Relaxed surfaces of Hf3Zn3N (Fd-3m)

Miller indices refer to the conventional cell with roughly a = 11.9 Å. A slab's termination, or an adsorbate's site, needn't be the most stable one. Unless it was free, the lattice is the bulk crystal's, which may come from another functional.

A (211) slab (60 Hf, 20 N and 60 Zn atoms), relaxed in r2SCAN with the first 52 atoms held:
140
Lattice="8.4437 0 0 0 20.6827 0 0 0 27.1874" pbc="T T F"
Zn 2.111 8.318 11.527
Hf 4.758 9.917 11.466
Hf 7.908 9.917 11.466
Hf 4.758 15.088 11.466
Hf 7.908 15.088 11.466
Zn 4.956 1.424 11.58
Zn 7.709 1.424 11.58
Hf 2.111 1.3 11.756
Hf 2.111 16.812 11.756
N 2.111 3.447 12.375
Zn 6.333 3.447 12.375
Zn 6.333 7.718 12.375
Zn 2.111 13.788 12.375
N 6.333 13.788 12.375
Zn 6.333 19.859 12.375
Hf 2.111 5.595 12.994
Hf 2.111 10.765 12.994
Zn 4.956 5.471 13.17
Zn 7.709 5.471 13.17
Zn 2.111 19.259 13.223
Hf 4.758 12.489 13.284
Hf 7.908 12.489 13.284
Hf 4.758 17.66 13.284
Hf 7.908 17.66 13.284
Zn 0 0 13.594
Zn 4.222 0 13.594
N 0 10.341 13.594
N 4.222 10.341 13.594
Hf 0.536 3.023 13.903
Hf 3.686 3.023 13.903
Hf 0.536 8.194 13.903
Hf 3.686 8.194 13.903
Zn 6.333 1.424 13.964
Zn 0.735 15.212 14.018
Zn 3.487 15.212 14.018
Hf 6.333 9.917 14.193
Hf 6.333 15.088 14.193
Zn 2.111 0.824 14.812
N 2.111 6.894 14.812
Zn 6.333 6.894 14.812
Zn 2.111 12.965 14.812
Zn 2.111 17.236 14.812
N 6.333 17.236 14.812
Hf 6.333 3.871 15.431
Hf 6.333 19.383 15.431
Zn 0.735 19.259 15.607
Zn 3.487 19.259 15.607
Hf 0.536 5.595 15.722
Hf 3.686 5.595 15.722
Hf 0.536 10.765 15.722
Hf 3.686 10.765 15.722
Zn 6.333 12.365 15.661
Zn 2.111 6.435 7.543
Zn 6.333 13.026 7.709
N 6.333 6.608 7.81
Hf 2.111 3.731 8.209
Hf 2.111 19.331 8.239
Hf 4.723 5.57 8.424
Hf 7.942 5.57 8.424
Zn 2.111 12.431 8.401
Zn 4.974 19.291 8.392
Zn 7.692 19.291 8.392
Hf 4.753 10.853 8.494
Hf 7.913 10.853 8.494
N 4.273 3.392 8.654
N 8.393 3.392 8.654
Zn 4.245 13.812 8.809
Zn 8.42 13.812 8.809
Hf 0.547 1.291 9.038
Hf 3.675 1.291 9.038
Hf 0.549 16.829 9.034
Hf 3.673 16.829 9.034
Hf 6.333 8.233 9.052
Zn 0.743 8.282 9.06
Zn 3.479 8.282 9.06
Zn 6.333 15.245 9.08
Hf 6.333 3.061 9.35
Zn 6.333 0.15 9.82
Zn 2.111 10.317 9.92
N 6.333 10.338 9.92
Zn 2.111 14.629 9.937
N 2.111 0.003 9.956
Zn 2.111 6.039 10.032
Hf 6.333 12.444 10.618
Hf 6.333 17.654 10.569
Zn 6.333 5.418 10.803
Zn 0.729 12.338 10.775
Zn 3.493 12.338 10.775
Hf 0.53 3.876 10.867
Hf 3.692 3.876 10.867
Hf 0.516 19.394 10.867
Hf 3.706 19.394 10.867
Zn 4.245 6.897 11.134
Zn 8.42 6.897 11.134
N 0.025 17.237 11.136
N 4.197 17.237 11.136
Zn 4.25 13.816 16.015
Zn 8.416 13.816 16.015
N 4.24 3.447 16.058
N 8.425 3.447 16.058
Hf 4.747 16.776 16.304
Hf 7.918 16.776 16.304
Hf 4.758 1.29 16.384
Hf 7.908 1.29 16.384
Zn 4.956 8.352 16.417
Zn 7.709 8.352 16.417
Zn 2.111 15.209 16.41
Hf 2.111 3.027 16.57
Hf 2.111 8.253 16.592
Zn 6.333 6.07 17.225
N 2.111 10.367 17.277
Zn 6.333 10.379 17.287
Zn 2.111 20.535 17.345
N 6.333 20.639 17.266
Zn 6.333 14.578 17.422
Hf 2.111 12.529 17.826
Hf 2.111 17.604 17.832
Zn 2.111 5.465 18.141
Zn 4.93 12.406 18.083
Zn 7.735 12.406 18.083
Hf 4.75 19.354 18.141
Hf 7.916 19.354 18.141
Hf 4.785 3.86 18.232
Hf 7.881 3.86 18.232
Zn 0.023 6.889 18.378
Zn 4.199 6.889 18.378
N 0.047 17.233 18.503
N 4.174 17.233 18.503
Hf 0.532 9.89 18.699
Hf 3.69 9.89 18.699
Hf 0.543 15.112 18.727
Hf 3.679 15.112 18.727
Zn 6.333 8.284 18.79
Zn 0.722 1.252 18.868
Zn 3.5 1.252 18.868
Hf 6.333 16.928 18.89
Hf 6.333 1.317 19.039
Zn 2.111 3.276 19.341
N 6.333 3.296 19.42
Zn 2.111 7.724 19.478

A (111) slab (24 Hf, 8 N and 24 Zn atoms), relaxed in r2SCAN with the first 18 atoms held:
56
Lattice="8.4437 0 0 -4.2218 7.3124 0 0 0 28.7885" pbc="T T F"
Zn -0.735 2.013 12.971
Zn 4.956 2.013 12.971
Zn 2.111 6.942 12.971
Hf 2.111 1.838 13.095
Hf 0.536 4.565 13.095
Hf 3.686 4.565 13.095
Zn -2.111 6.094 13.57
Zn 0 0 14.394
Zn 4.222 0 14.394
Zn -2.111 3.656 14.394
N 2.111 3.656 14.394
Zn 6.333 1.219 15.218
Hf 0.536 2.747 15.694
Hf 3.686 2.747 15.694
Hf 2.111 5.475 15.694
Zn 2.111 0.371 15.818
Zn -0.735 5.299 15.818
Zn 4.956 5.299 15.818
N -2.111 6.094 7.773
Zn 2.111 3.656 8.402
Hf 2.111 0.542 8.806
Hf -0.586 5.213 8.806
Hf 4.808 5.213 8.806
Zn 5.022 0.462 9.035
Zn 7.643 0.462 9.035
Zn 6.333 2.732 9.035
Hf 0.569 2.766 10.483
Hf 3.653 2.766 10.483
Hf 2.111 5.437 10.483
N 2.111 1.206 10.955
Zn 6.333 1.219 11.048
N -0.011 4.881 10.955
N 4.233 4.881 10.955
Hf -2.111 4.277 11.31
Hf -3.685 7.002 11.31
Hf -0.537 7.002 11.31
Hf 4.762 0.312 17.402
Hf 7.904 0.312 17.402
Hf 6.333 3.033 17.402
Zn -2.111 6.094 17.849
N -0.02 2.426 17.85
N 4.242 2.426 17.85
N 2.111 6.117 17.85
Hf 2.111 1.847 18.235
Hf 0.544 4.561 18.235
Hf 3.677 4.561 18.235
Zn -2.111 4.482 19.86
Zn -3.507 6.9 19.86
Zn -0.715 6.9 19.86
Hf -0.566 2.11 19.985
Hf 4.788 2.11 19.985
Hf 2.111 6.748 19.985
Zn 2.111 3.656 20.497
Zn 2.111 1.273 21.04
Zn 0.047 4.848 21.04
Zn 4.175 4.848 21.04

A (110) slab (36 Hf, 12 N and 36 Zn atoms), relaxed in r2SCAN with the first 28 atoms held:
84
Lattice="8.4437 0 0 0 11.9412 0 0 0 26.2891" pbc="T T F"
Zn 2.111 5.451 11.722
Zn 6.333 6.49 11.722
Hf 4.758 1.493 11.92
Hf 7.908 1.493 11.92
Hf 0.536 10.449 11.92
Hf 3.686 10.449 11.92
Zn 2.111 2.985 12.456
N 6.333 2.985 12.456
N 2.111 8.956 12.456
Zn 6.333 8.956 12.456
Hf 4.758 4.478 12.992
Hf 7.908 4.478 12.992
Hf 0.536 7.463 12.992
Hf 3.686 7.463 12.992
Zn 2.111 0.519 13.191
Zn 6.333 11.422 13.191
Zn 0 0 14.567
Zn 4.222 0 14.567
Hf 6.333 2.251 14.567
Zn 0.735 2.466 14.567
Zn 3.487 2.466 14.567
Hf 2.111 5.236 14.567
N 0 5.971 14.567
N 4.222 5.971 14.567
Hf 6.333 6.705 14.567
Zn 4.956 9.475 14.567
Zn 7.709 9.475 14.567
Hf 2.111 9.69 14.567
Zn 2.111 0.622 7.576
Zn 6.333 11.319 7.576
Hf 4.643 4.411 7.919
Hf 8.022 4.411 7.919
Hf 0.421 7.531 7.919
Hf 3.8 7.531 7.919
N 6.333 3.047 8.09
N 2.111 8.894 8.09
Zn 2.111 2.968 8.185
Zn 6.333 8.974 8.185
Hf 4.798 1.513 8.732
Hf 7.868 1.513 8.732
Hf 0.576 10.429 8.732
Hf 3.646 10.429 8.732
Zn 2.111 5.459 8.861
Zn 6.333 6.483 8.861
N 0 0 10.34
N 4.222 0 10.34
Hf 2.111 0.696 10.294
Hf 6.333 3.785 10.344
Hf 2.111 8.156 10.344
Hf 6.333 11.245 10.294
Zn 0.735 3.493 10.363
Zn 3.487 3.493 10.363
Zn 0 5.971 10.378
Zn 4.222 5.971 10.378
Zn 4.957 8.449 10.363
Zn 7.709 8.449 10.363
Zn 2.111 0.488 15.955
Zn 6.333 11.454 15.955
Hf 4.757 4.472 16.122
Hf 7.908 4.472 16.122
Hf 0.536 7.469 16.122
Hf 3.686 7.469 16.122
Zn 2.111 2.957 16.677
N 6.333 3.003 16.671
N 2.111 8.938 16.671
Zn 6.333 8.984 16.677
Hf 4.765 1.533 17.311
Hf 7.901 1.533 17.311
Hf 0.543 10.408 17.311
Hf 3.679 10.408 17.311
Zn 2.111 5.46 17.396
Zn 6.333 6.481 17.396
N 0 0 18.649
N 4.222 0 18.649
Zn 0 5.971 18.633
Zn 4.222 5.971 18.633
Hf 6.333 3.792 18.687
Hf 2.111 8.15 18.687
Hf 2.111 0.655 18.797
Zn 0.768 3.543 18.785
Zn 3.454 3.543 18.785
Zn 4.99 8.399 18.785
Zn 7.676 8.399 18.785
Hf 6.333 11.286 18.797

A (511) slab (60 Hf, 20 N and 60 Zn atoms), relaxed in r2SCAN with the first 56 atoms held:
140
Lattice="8.4437 0 0 -4.2218 21.9373 0 0 0 27.1972" pbc="T T F"
Hf 6.333 4.262 11.389
Hf 0.536 18.984 11.663
Hf 3.686 18.984 11.663
Zn 2.111 1.183 11.822
N 0 4.062 12.096
N 4.222 4.062 12.096
Zn -2.111 15.031 12.096
N 2.111 15.031 12.096
Zn 6.333 6.942 12.371
Hf 0.536 11.078 12.529
Hf 3.686 11.078 12.529
Hf 2.111 3.863 12.803
Hf 4.758 2.141 13.104
Hf 7.908 2.141 13.104
Zn 6.333 9.591 13.12
Hf 2.111 21.325 13.113
Zn 0 8.125 13.245
Zn 4.222 8.125 13.245
Zn -0.735 16.921 13.17
Zn 4.956 16.921 13.17
Zn -2.111 19.094 13.245
N 2.111 19.094 13.245
Zn -3.487 21.266 13.32
Zn -0.735 21.266 13.32
Zn 2.111 6.659 13.37
Hf 0.536 14.109 13.387
Hf 3.686 14.109 13.387
Hf 2.111 16.862 13.377
Hf -2.111 12.387 13.687
Hf -0.536 5.172 13.961
Hf 4.758 5.172 13.961
Zn 2.111 9.308 14.12
Zn 2.111 1.219 14.394
N 6.333 1.219 14.394
N 0 12.187 14.394
N 4.222 12.187 14.394
Zn -2.111 15.067 14.669
Hf 0.536 19.203 14.827
Hf 3.686 19.203 14.827
Hf 2.111 11.988 15.101
Hf 6.333 7.512 15.411
Hf -0.536 10.266 15.402
Hf 4.758 10.266 15.402
Zn -2.111 17.716 15.418
Zn 0.735 3.109 15.469
Zn 3.487 3.109 15.469
Zn 2.111 5.281 15.543
N 6.333 5.281 15.543
Zn 0 16.25 15.543
Zn 4.222 16.25 15.543
Zn 0.735 7.454 15.618
Zn 3.487 7.454 15.618
Hf 4.758 0.297 15.685
Hf 7.908 0.297 15.685
Hf 6.333 3.05 15.676
Zn 2.111 14.784 15.668
Zn 2.111 20.461 7.651
Zn 2.111 12.803 7.917
Hf -0.514 16.86 8.024
Hf 4.735 16.86 8.024
Zn 2.111 15.378 8.4
Zn 4.984 0.614 8.525
Zn 7.682 0.614 8.525
Hf 2.111 4.993 8.605
Hf 0.585 7.729 8.55
Hf 3.637 7.729 8.55
Zn -0.775 5.091 8.732
Zn 4.997 5.091 8.732
Zn 0.013 13.9 8.693
Zn 4.208 13.9 8.693
Hf 2.111 0.692 8.838
N 2.111 2.806 8.807
Zn 6.333 2.875 8.777
Zn -2.111 12.452 8.791
Hf -3.669 19.872 8.766
Hf -0.553 19.872 8.766
Hf 2.111 18.072 9.126
Hf 0.524 10.967 9.363
Hf 3.698 10.967 9.363
Zn -2.111 15.071 9.488
N 2.111 6.905 9.814
Zn 6.333 6.903 9.794
N -0.045 17.906 9.801
N 4.267 17.906 9.801
Hf 0.49 2.959 10.17
Hf 3.732 2.959 10.17
Zn 2.111 20.745 10.191
Hf -2.111 17.721 10.532
Zn -0.727 8.813 10.834
Zn 4.949 8.813 10.834
Hf 2.111 13.156 10.849
Hf 0.548 15.94 10.769
Hf 3.674 15.94 10.769
Zn 0.007 0.004 10.943
Zn 4.215 0.004 10.943
Zn 6.333 1.439 10.865
N 2.111 10.921 10.898
Zn -2.111 10.991 10.934
Zn -2.111 20.48 11.047
Hf 0.535 5.984 11.058
Hf 3.687 5.984 11.058
Hf 2.111 8.765 11.06
Zn -0.724 13.15 11.056
Zn 4.946 13.15 11.056
Hf -2.111 20.45 15.995
Hf -0.492 13.278 16.311
Hf 4.714 13.278 16.311
Zn 2.111 17.452 16.534
N 6.333 9.392 16.698
N -0.037 20.297 16.671
N 4.259 20.297 16.671
Zn 2.111 9.216 16.867
Zn 2.111 1.238 17.004
Hf -0.519 5.34 17.177
Hf 4.741 5.34 17.177
Hf 2.111 20.176 17.37
Zn 2.111 3.855 17.71
Zn 0.754 11.129 17.749
Zn 3.468 11.129 17.749
Zn 2.111 13.283 17.724
N -2.111 13.381 17.689
Hf -2.111 15.529 17.732
Zn -0.048 2.381 17.772
Zn 4.27 2.381 17.772
Zn 0.799 15.507 17.824
Zn 3.423 15.507 17.824
Hf -0.551 18.354 17.779
Hf 4.773 18.354 17.779
Hf -0.55 8.483 17.948
Hf 4.772 8.483 17.948
Hf -2.111 11.274 17.89
Zn 6.333 0.915 18.068
Hf 2.111 6.585 18.312
Hf -3.749 21.381 18.445
Hf -0.473 21.381 18.445
Zn 6.333 3.524 18.627
N -2.111 17.37 18.62
N -0.033 6.646 18.877
N 4.255 6.646 18.877
Hf 6.333 6.408 19.465

A (111) slab (24 Hf, 8 N and 24 Zn atoms), relaxed in r2SCAN with the first 21 atoms held:
56
Lattice="8.4437 0 0 -4.2218 7.3124 0 0 0 27.1891" pbc="T T F"
Hf 4.758 0.31 11.947
Hf 7.908 0.31 11.947
Hf 6.333 3.037 11.947
N 0 2.437 12.371
N 4.222 2.437 12.371
Zn -2.111 6.094 12.371
N 2.111 6.094 12.371
Hf 2.111 1.838 12.795
Hf 0.536 4.565 12.795
Hf 3.686 4.565 12.795
Zn -2.111 4.504 14.394
Zn -3.487 6.888 14.394
Zn -0.735 6.888 14.394
Hf -0.536 2.128 14.518
Hf 4.758 2.128 14.518
Hf 2.111 6.713 14.518
Zn 2.111 3.656 14.994
Zn 2.111 1.219 15.818
N 6.333 1.219 15.818
Zn 0 4.875 15.818
Zn 4.222 4.875 15.818
Zn -0.73 2.016 7.569
Zn 4.952 2.016 7.569
Zn 2.111 6.937 7.569
Hf 2.111 1.84 7.671
Hf 0.538 4.564 7.671
Hf 3.684 4.564 7.671
Zn -2.111 6.094 8.107
Zn -2.111 3.685 8.944
N 2.111 3.656 8.877
Zn -4.197 7.298 8.944
Zn -0.025 7.298 8.944
Zn 6.333 1.219 9.783
Hf 0.552 2.756 10.204
Hf 3.669 2.756 10.204
Hf 2.111 5.456 10.204
Zn 2.111 0.392 10.365
Zn -0.716 5.288 10.365
Zn 4.938 5.288 10.365
Zn -2.111 6.094 16.67
Hf 4.747 0.303 17.088
Hf 7.918 0.303 17.088
Hf 6.333 3.05 17.088
Zn 0.758 2.875 17.312
Zn 3.464 2.875 17.312
Zn 2.111 5.219 17.312
Hf 2.111 0.571 18.84
Hf -0.561 5.199 18.84
Hf 4.783 5.199 18.84
N -2.111 3.679 19.315
N -4.202 7.301 19.315
N -0.02 7.301 19.315
Hf -0.577 2.104 19.612
Hf 4.799 2.104 19.612
Zn 2.111 3.656 19.597
Hf 2.111 6.76 19.612

A (211) slab (60 Hf, 20 N and 60 Zn atoms), relaxed in r2SCAN with the first 47 atoms held:
140
Lattice="8.4437 0 0 0 20.6827 0 0 0 26.5684" pbc="T T F"
N 0 3.447 11.156
N 4.222 3.447 11.156
Zn 0 13.788 11.156
Zn 4.222 13.788 11.156
Hf 0.536 1.3 11.466
Hf 3.686 1.3 11.466
Zn 6.333 15.212 11.527
Hf 0.536 16.812 11.466
Hf 3.686 16.812 11.466
Zn 0.735 8.318 11.58
Zn 3.487 8.318 11.58
Hf 6.333 3.023 11.756
Hf 6.333 8.194 11.756
N 2.111 0 12.375
Zn 6.333 0 12.375
Zn 2.111 6.07 12.375
Zn 2.111 10.341 12.375
N 6.333 10.341 12.375
Zn 2.111 14.612 12.375
Hf 6.333 12.489 12.994
Hf 6.333 17.66 12.994
Zn 6.333 5.471 13.223
Zn 0.735 12.365 13.17
Zn 3.487 12.365 13.17
Hf 0.536 3.871 13.284
Hf 3.686 3.871 13.284
Hf 0.536 19.383 13.284
Hf 3.686 19.383 13.284
Zn 0 6.894 13.594
Zn 4.222 6.894 13.594
N 0 17.236 13.594
N 4.222 17.236 13.594
Hf 4.758 9.917 13.903
Hf 7.908 9.917 13.903
Hf 4.758 15.088 13.903
Hf 7.908 15.088 13.903
Zn 4.956 1.424 14.018
Zn 7.709 1.424 14.018
Zn 2.111 8.318 13.964
Hf 2.111 1.3 14.193
Hf 2.111 16.812 14.193
N 2.111 3.447 14.812
Zn 6.333 3.447 14.812
Zn 6.333 7.718 14.812
Zn 2.111 13.788 14.812
N 6.333 13.788 14.812
Zn 6.333 19.859 14.812
Zn 6.333 13.398 7.555
Zn 2.111 7.597 7.667
Zn 2.111 19.89 7.682
Zn 2.111 3.58 7.842
N 6.333 3.595 7.777
N 2.111 13.55 7.802
Hf 6.333 5.578 8.124
Hf 6.333 10.688 8.212
Zn 0.693 5.598 8.303
Zn 3.529 5.598 8.303
Hf 0.502 12.522 8.431
Hf 3.72 12.522 8.431
Zn 6.333 19.316 8.405
Hf 0.529 17.752 8.485
Hf 3.693 17.752 8.485
N 0.011 10.375 8.675
N 4.211 10.375 8.675
Zn 0.021 0.007 8.815
Zn 4.201 0.007 8.815
Hf 4.791 3.033 8.976
Hf 7.874 3.033 8.976
Hf 4.733 8.248 9.001
Hf 7.932 8.248 9.001
Zn 2.111 1.421 9.057
Hf 2.111 15.157 9.063
Zn 4.963 15.193 9.074
Zn 7.702 15.193 9.074
Hf 2.111 9.964 9.245
N 6.333 6.944 9.901
N 2.111 17.248 9.924
Zn 6.333 17.215 9.932
Zn 6.333 0.823 9.975
Zn 2.111 6.834 10.048
Zn 6.333 12.942 10.046
Hf 2.111 3.883 10.595
Hf 2.111 19.344 10.606
Hf 4.767 5.606 10.798
Hf 7.899 5.606 10.798
Zn 2.111 12.319 10.804
Zn 4.953 19.227 10.777
Zn 7.713 19.227 10.777
Hf 4.74 10.775 10.881
Hf 7.925 10.775 10.881
Hf 2.111 5.578 15.438
Hf 2.111 10.742 15.457
Zn 4.954 5.466 15.62
Zn 7.712 5.466 15.62
Zn 2.111 19.264 15.632
Hf 4.779 12.466 15.764
Hf 7.887 12.466 15.764
Hf 4.774 17.688 15.752
Hf 7.892 17.688 15.752
Zn 0.025 0.031 16.02
Zn 4.197 0.031 16.02
N 0.02 10.322 16.049
N 4.202 10.322 16.049
Hf 0.525 2.988 16.31
Hf 3.697 2.988 16.31
Hf 0.513 8.168 16.324
Hf 3.709 8.168 16.324
Zn 6.333 1.429 16.421
Zn 0.747 15.261 16.403
Zn 3.475 15.261 16.403
Hf 6.333 9.923 16.638
Hf 6.333 15.112 16.604
N 2.111 6.884 17.238
Zn 2.111 12.954 17.282
N 6.333 17.236 17.318
Zn 2.111 17.286 17.293
Zn 2.111 0.801 17.433
Zn 6.333 6.747 17.373
Hf 6.333 3.843 17.833
Hf 6.333 19.439 17.875
Hf 0.54 5.6 18.149
Hf 3.682 5.6 18.149
Zn 6.333 12.355 18.08
Zn 0.711 19.313 18.084
Zn 3.511 19.313 18.084
Hf 0.546 10.737 18.159
Hf 3.676 10.737 18.159
Zn 4.337 13.872 18.362
Zn 8.329 13.872 18.362
N 4.271 3.476 18.508
N 8.395 3.476 18.508
Hf 4.761 1.352 18.728
Hf 7.905 1.352 18.728
Hf 4.726 16.801 18.676
Hf 7.939 16.801 18.676
Zn 4.973 8.28 18.809
Zn 7.692 8.28 18.809
Zn 2.111 15.161 18.821
Hf 2.111 3.166 18.882
Hf 2.111 8.242 18.952

A (311) slab (36 Hf, 12 N and 36 Zn atoms), relaxed in r2SCAN with the first 31 atoms held:
84
Lattice="8.4437 0 0 -4.2218 14.0023 0 0 0 26.8579" pbc="T T F"
Hf 0.536 10.668 11.936
Hf 3.686 10.668 11.936
Zn 2.111 6.171 12.04
Zn 2.111 0.636 12.157
N 6.333 0.636 12.157
Zn 0 7.638 12.157
Zn 4.222 7.638 12.157
Zn -2.111 9.104 12.274
Hf -0.536 4.607 12.379
Hf 4.758 4.607 12.379
Zn 2.111 8.661 13.214
Hf -2.111 11.77 13.293
Hf 0.536 13.517 13.279
Hf 3.686 13.517 13.279
Zn 0.735 2.324 13.527
Zn 3.487 2.324 13.527
Hf 6.333 2.233 13.722
Zn 2.111 4.455 13.957
N 6.333 4.455 13.957
N 0 11.456 13.957
N 4.222 11.456 13.957
Hf 6.333 6.678 14.193
Zn 0.735 6.586 14.388
Zn 3.487 6.586 14.388
Hf -0.536 9.395 14.636
Hf 4.758 9.395 14.636
Hf 2.111 11.143 14.622
Zn 2.111 0.249 14.701
Hf -0.536 4.304 15.536
Hf 4.758 4.304 15.536
Zn 2.111 13.809 15.64
Zn 2.111 13.064 7.695
Hf 0.514 3.088 8.441
Hf 3.708 3.088 8.441
Zn -2.111 12.631 8.479
Zn 4.246 0.061 8.623
Zn 8.419 0.061 8.623
Zn 6.333 1.563 8.568
Zn 6.333 6.678 8.641
Hf 0.51 11.089 8.856
Hf 3.711 11.089 8.856
Zn 2.111 1.088 9.593
Hf 6.333 4.109 9.726
Hf 0.549 5.928 9.657
Hf 3.673 5.928 9.657
Zn -0.719 8.656 9.833
Zn 4.941 8.656 9.833
Hf 2.111 8.583 10.171
Zn -2.111 10.793 10.333
N 2.111 10.8 10.291
N 0.048 3.841 10.365
N 4.174 3.841 10.365
Hf 2.111 13.005 10.66
Zn -3.49 12.94 10.823
Zn -0.732 12.94 10.823
Hf 4.77 1.756 10.997
Hf 7.896 1.756 10.997
Hf 2.111 3.536 11.06
Zn 6.333 6.633 11.184
Zn -0.011 1.308 15.738
Zn 4.232 1.308 15.738
Zn 2.111 2.783 15.829
N -2.111 8.286 15.8
Zn 2.111 8.152 15.891
Hf -0.497 12.237 16.03
Hf 4.719 12.237 16.03
Hf 2.111 5.327 16.904
Hf -0.526 7.185 16.868
Hf 4.748 7.185 16.868
Zn 6.333 2.352 16.97
Zn 0.752 9.88 17.088
Zn 3.47 9.88 17.088
Hf -2.111 9.988 17.258
Zn 2.111 12.027 17.44
N -2.111 12.122 17.415
N 0.031 5.151 17.631
N 4.19 5.151 17.631
Hf 2.111 0.237 17.804
Zn 5.006 0.221 17.889
Zn 7.659 0.221 17.889
Hf 6.333 4.974 18.063
Hf 0.532 3.009 18.173
Hf 3.69 3.009 18.173
N 2.111 2.009 18.939

A (331) slab (48 Hf, 16 N and 48 Zn atoms), relaxed in r2SCAN with the first 44 atoms held:
112
Lattice="8.4437 0 0 4.2218 18.4026 0 0 0 25.3225" pbc="T T F"
Hf 4.758 14.405 10.626
Hf 7.908 14.405 10.626
Zn 4.222 6.78 10.805
Zn 8.444 6.78 10.805
N 6.333 15.981 10.805
Zn 10.555 15.981 10.805
Hf 4.758 17.557 10.985
Hf 7.908 17.557 10.985
Hf 6.333 4.589 11.322
Hf 3.686 11.5 11.311
Hf 8.98 11.5 11.311
Zn 3.487 4.38 11.371
Zn 9.178 4.38 11.371
Hf 2.111 1.683 12.006
Zn 6.333 7.601 12.026
Zn 10.555 13.75 12.086
N 4.222 0.969 12.175
N 8.444 0.969 12.175
Zn 6.333 10.17 12.175
N 10.555 10.17 12.175
Hf 6.333 0.254 12.343
Zn 2.111 6.59 12.264
Zn 6.333 12.739 12.324
Hf 3.686 8.84 13.039
Hf 8.98 8.84 13.039
Hf 6.333 15.751 13.028
Zn 9.178 15.96 12.979
Zn 11.931 15.96 12.979
Hf 4.758 2.783 13.365
Hf 7.908 2.783 13.365
Zn 2.111 4.359 13.545
N 6.333 4.359 13.545
Zn 4.222 13.56 13.545
Zn 8.444 13.56 13.545
Hf 4.758 5.934 13.724
Hf 7.908 5.934 13.724
Zn 4.956 11.16 14.11
Zn 7.709 11.16 14.11
Hf 10.555 11.369 14.061
Hf 4.758 18.28 14.05
Hf 7.908 18.28 14.05
Hf 6.333 8.463 14.746
Zn 2.111 2.127 14.825
Zn 10.555 14.381 14.765
Zn 0.704 2.295 7.615
Zn 3.517 2.295 7.615
Hf 6.333 2.221 7.659
Hf 4.822 13.68 7.674
Hf 7.843 13.68 7.674
N 2.111 9.149 7.884
Zn 6.333 9.467 7.944
Hf 3.815 7.824 8.04
Hf 8.85 7.824 8.04
Zn 8.458 18.35 8.232
Zn 12.651 18.35 8.232
Hf 3.622 10.775 8.289
Hf 9.044 10.775 8.289
Hf 6.333 16.185 8.547
Hf 4.702 4.673 8.585
Hf 7.964 4.673 8.585
Zn 9.22 15.966 8.589
Zn 11.889 15.966 8.589
Zn 6.333 6.98 9.231
Zn 2.111 0.784 9.292
Zn 2.111 5.975 9.349
Hf 10.555 13.33 9.262
N 6.333 3.452 9.436
N 4.243 12.594 9.432
N 8.423 12.594 9.432
Zn 2.111 3.37 9.476
Hf 6.333 11.859 9.608
Zn 10.555 18.219 9.557
Zn 4.968 9.193 10.241
Zn 7.698 9.193 10.241
Hf 4.783 2.088 10.311
Hf 7.883 2.088 10.311
Hf 2.111 8.938 10.275
N 4.227 7.775 14.915
N 8.439 7.775 14.915
Zn 10.555 16.937 14.92
N 6.333 16.954 14.933
Zn 6.333 1.096 14.952
Zn 6.333 13.384 14.995
Hf 2.111 7.113 15.129
Zn 3.521 4.329 15.636
Zn 9.144 4.329 15.636
Hf 4.736 15.669 15.817
Hf 7.929 15.669 15.817
Hf 6.333 4.108 15.897
Hf 3.655 9.6 16.142
Hf 9.011 9.6 16.142
Zn 4.209 1.888 16.242
Zn 8.457 1.888 16.242
N 10.555 11.142 16.359
Hf 3.671 12.714 16.361
Hf 8.995 12.714 16.361
Zn 6.333 11.315 16.52
Hf 6.333 18.189 16.706
Hf 4.796 6.657 16.78
Hf 7.87 6.657 16.78
Zn 9.197 17.872 16.907
Zn 11.912 17.872 16.907
Zn 2.111 2.824 17.363
N 6.333 5.487 17.391
Zn 6.333 9.045 17.409
Zn 6.333 1.559 17.502
Zn 2.111 5.371 17.458
N 4.178 14.371 17.542
N 8.488 14.371 17.542
Hf 10.555 15.148 17.478
Zn 2.111 7.788 17.719
Hf 6.333 14.021 17.721
